Relaxed structures: ScHfAu4

The outermost plane of Au on both faces of a (010) film of ScHfAu4 was replaced by Ag, Pt or Hg. The film has 30 atoms in its cell. They relaxed, at the in-plane lattice that an earlier step gave it.

A (010) film of ScHfAu4, about 9 Å thick ({100} on the underlying tetragonal axes), relaxed in PBEsol:
30
Lattice="9.337 0.0043 0 -2.6519 6.5211 0 0 0 20.0439" pbc="T T F"
Au 7.37 1.039 6.567
Au 0.62 2.072 6.585
Sc 3.343 3.263 6.554
Au 6.065 4.453 6.585
Au -0.685 5.487 6.567
Hf 4.669 0.002 6.738
Hf -1.326 3.261 8.134
Au 5.325 2.217 8.166
Au 1.361 4.308 8.166
Sc 0 0 8.257
Au 2.677 1.123 8.266
Au 4.008 5.402 8.266
Hf 4.669 0.002 10.022
Au 7.312 1.161 10.022
Au 0.614 2.219 10.022
Sc 3.343 3.263 10.022
Au 6.071 4.306 10.022
Au -0.626 5.364 10.022
Sc 0 0 11.787
Au 2.677 1.123 11.778
Au 4.008 5.402 11.778
Au 5.325 2.217 11.878
Hf -1.326 3.261 11.91
Au 1.361 4.308 11.878
Hf 4.669 0.002 13.306
Au 7.37 1.039 13.477
Au 0.62 2.072 13.459
Sc 3.343 3.263 13.49
Au 6.065 4.453 13.459
Au -0.685 5.487 13.477

A (010) film of ScHfAu4, about 9 Å thick ({100} on the underlying tetragonal axes), relaxed in r2SCAN:
30
Lattice="9.337 0.0043 0 -2.6519 6.5211 0 0 0 20.0439" pbc="T T F"
Au 7.373 1.028 6.473
Au 0.63 2.061 6.518
Sc 3.343 3.263 6.511
Au 6.055 4.464 6.518
Au -0.688 5.498 6.473
Hf 4.669 0.002 6.659
Au 5.331 2.204 8.123
Hf -1.326 3.261 8.078
Au 1.354 4.321 8.123
Sc 0 0 8.227
Au 2.689 1.107 8.245
Au 3.996 5.418 8.245
Hf 4.669 0.002 10.022
Au 7.316 1.177 10.022
Au 0.612 2.23 10.022
Sc 3.343 3.263 10.022
Au 6.073 4.296 10.022
Au -0.631 5.349 10.022
Sc 0 0 11.816
Au 2.689 1.107 11.799
Au 3.996 5.418 11.799
Au 5.331 2.204 11.921
Au 1.354 4.321 11.921
Hf -1.326 3.261 11.966
Hf 4.669 0.002 13.385
Au 0.63 2.061 13.526
Sc 3.343 3.263 13.533
Au 6.055 4.464 13.526
Au 7.373 1.028 13.571
Au -0.688 5.498 13.571

A (010) film of ScHfAu4, about 9 Å thick ({100} on the underlying tetragonal axes), with Ag for the outermost Au, relaxed in PBEsol:
30
Lattice="9.337 0.0043 0 -2.6519 6.5211 0 0 0 19.9352" pbc="T T F"
Ag 0.577 2.011 6.372
Ag 6.108 4.515 6.372
Ag 7.352 1.008 6.468
Sc 3.343 3.263 6.462
Ag -0.666 5.517 6.468
Hf 4.669 0.002 7.005
Au 5.343 2.363 8.05
Au 1.342 4.162 8.05
Hf -1.326 3.261 8.134
Au 2.58 1.218 8.173
Au 4.105 5.308 8.173
Sc 0 0 8.254
Hf 4.669 0.002 9.968
Au 7.258 1.149 9.968
Au 0.572 2.207 9.968
Sc 3.343 3.263 9.968
Au 6.113 4.318 9.968
Au -0.573 5.377 9.968
Sc 0 0 11.681
Au 2.58 1.218 11.762
Hf -1.326 3.261 11.801
Au 4.105 5.308 11.762
Au 5.343 2.363 11.886
Au 1.342 4.162 11.886
Hf 4.669 0.002 12.93
Ag 7.352 1.008 13.467
Sc 3.343 3.263 13.473
Ag -0.666 5.517 13.467
Ag 0.577 2.011 13.563
Ag 6.108 4.515 13.563

A (010) film of ScHfAu4, about 9 Å thick ({100} on the underlying tetragonal axes), with Ag for the outermost Au, relaxed in r2SCAN:
30
Lattice="9.337 0.0043 0 -2.6519 6.5211 0 0 0 19.9352" pbc="T T F"
Ag 0.59 1.976 6.281
Ag 6.095 4.549 6.281
Ag 7.361 0.983 6.365
Sc 3.343 3.263 6.415
Ag -0.676 5.542 6.365
Hf 4.669 0.002 6.976
Au 5.354 2.371 7.995
Au 1.331 4.155 7.995
Hf -1.326 3.261 8.085
Sc 0 0 8.234
Au 2.58 1.219 8.151
Au 4.105 5.306 8.151
Hf 4.669 0.002 9.968
Au 7.255 1.162 9.968
Au 0.563 2.222 9.968
Sc 3.343 3.263 9.968
Au 6.122 4.303 9.968
Au -0.57 5.363 9.968
Sc 0 0 11.701
Au 2.58 1.219 11.784
Au 4.105 5.306 11.784
Au 5.354 2.371 11.94
Hf -1.326 3.261 11.851
Au 1.331 4.155 11.94
Hf 4.669 0.002 12.959
Sc 3.343 3.263 13.521
Ag 7.361 0.983 13.57
Ag -0.676 5.542 13.57
Ag 0.59 1.976 13.654
Ag 6.095 4.549 13.654

A (010) film of ScHfAu4, about 9 Å thick ({100} on the underlying tetragonal axes), with Pt for the outermost Au, relaxed in PBEsol:
30
Lattice="9.337 0.0043 0 -2.6519 6.5211 0 0 0 19.9352" pbc="T T F"
Sc 3.343 3.263 6.522
Hf 4.669 0.002 6.634
Pt 7.37 0.95 6.621
Pt -0.685 5.576 6.621
Pt 0.652 2.003 6.657
Pt 6.033 4.522 6.657
Hf -1.326 3.261 7.91
Au 5.328 2.204 8.081
Au 1.357 4.322 8.081
Sc 0 0 8.221
Au 2.707 1.118 8.279
Au 3.978 5.407 8.279
Hf 4.669 0.002 9.968
Au 7.303 1.24 9.968
Au 0.569 2.289 9.968
Sc 3.343 3.263 9.968
Au 6.116 4.237 9.968
Au -0.617 5.285 9.968
Sc 0 0 11.714
Au 2.707 1.118 11.656
Au 3.978 5.407 11.656
Au 5.328 2.204 11.855
Au 1.357 4.322 11.855
Hf -1.326 3.261 12.025
Hf 4.669 0.002 13.302
Pt 7.37 0.95 13.315
Pt 0.652 2.003 13.278
Pt 6.033 4.522 13.278
Pt -0.685 5.576 13.315
Sc 3.343 3.263 13.413

A (010) film of ScHfAu4, about 9 Å thick ({100} on the underlying tetragonal axes), with Pt for the outermost Au, relaxed in r2SCAN:
30
Lattice="9.337 0.0043 0 -2.6519 6.5211 0 0 0 19.9352" pbc="T T F"
Pt 7.352 0.977 6.532
Sc 3.343 3.263 6.474
Pt -0.667 5.549 6.532
Hf 4.669 0.002 6.571
Pt 0.636 2.032 6.583
Pt 6.049 4.494 6.583
Hf -1.326 3.261 7.876
Sc 0 0 8.14
Au 5.324 2.193 8.072
Au 1.361 4.332 8.072
Au 2.701 1.108 8.229
Au 3.984 5.418 8.229
Hf 4.669 0.002 9.968
Au 7.32 1.222 9.968
Au 0.575 2.264 9.968
Sc 3.343 3.263 9.968
Au 6.11 4.261 9.968
Au -0.635 5.303 9.968
Au 2.701 1.108 11.707
Au 3.984 5.418 11.707
Sc 0 0 11.795
Au 5.324 2.193 11.863
Au 1.361 4.332 11.863
Hf -1.326 3.261 12.059
Hf 4.669 0.002 13.364
Pt 7.352 0.977 13.403
Pt 0.636 2.032 13.352
Pt 6.049 4.494 13.352
Pt -0.667 5.549 13.403
Sc 3.343 3.263 13.462

A (010) film of ScHfAu4, about 9 Å thick ({100} on the underlying tetragonal axes), with Hg for the outermost Au, relaxed in PBEsol:
30
Lattice="9.337 0.0043 0 -2.6519 6.5211 0 0 0 19.9352" pbc="T T F"
Hg 0.622 2.141 6.104
Hg 6.063 4.384 6.104
Hg 7.264 1.046 6.212
Hg -0.579 5.479 6.212
Sc 3.343 3.263 6.493
Hf 4.669 0.002 6.981
Sc 0 0 8.19
Au 2.577 1.21 8.224
Au 5.324 2.335 8.184
Hf -1.326 3.261 8.175
Au 1.361 4.19 8.184
Au 4.108 5.316 8.224
Hf 4.669 0.002 9.968
Au 7.287 1.101 9.968
Au 0.57 2.154 9.968
Sc 3.343 3.263 9.968
Au 6.115 4.371 9.968
Au -0.602 5.424 9.968
Sc 0 0 11.745
Au 2.577 1.21 11.712
Au 4.108 5.316 11.712
Au 5.324 2.335 11.751
Hf -1.326 3.261 11.76
Au 1.361 4.19 11.751
Hf 4.669 0.002 12.954
Sc 3.343 3.263 13.443
Hg 7.264 1.046 13.723
Hg -0.579 5.479 13.723
Hg 0.622 2.141 13.832
Hg 6.063 4.384 13.832

A (010) film of ScHfAu4, about 9 Å thick ({100} on the underlying tetragonal axes), with Hg for the outermost Au, relaxed in r2SCAN:
30
Lattice="9.337 0.0043 0 -2.6519 6.5211 0 0 0 19.9352" pbc="T T F"
Hg 0.637 2.151 5.959
Hg 6.048 4.374 5.959
Hg 7.259 1.042 6.101
Hg -0.574 5.483 6.101
Sc 3.343 3.263 6.445
Hf 4.669 0.002 6.947
Hf -1.326 3.261 8.138
Sc 0 0 8.154
Au 2.575 1.205 8.204
Au 5.329 2.34 8.151
Au 1.356 4.186 8.151
Au 4.11 5.32 8.204
Hf 4.669 0.002 9.968
Au 7.285 1.115 9.968
Au 0.562 2.157 9.968
Sc 3.343 3.263 9.968
Au 6.123 4.368 9.968
Au -0.6 5.411 9.968
Au 2.575 1.205 11.731
Au 4.11 5.32 11.731
Sc 0 0 11.781
Au 5.329 2.34 11.784
Hf -1.326 3.261 11.797
Au 1.356 4.186 11.784
Hf 4.669 0.002 12.988
Sc 3.343 3.263 13.49
Hg 7.259 1.042 13.835
Hg -0.574 5.483 13.835
Hg 0.637 2.151 13.976
Hg 6.048 4.374 13.976
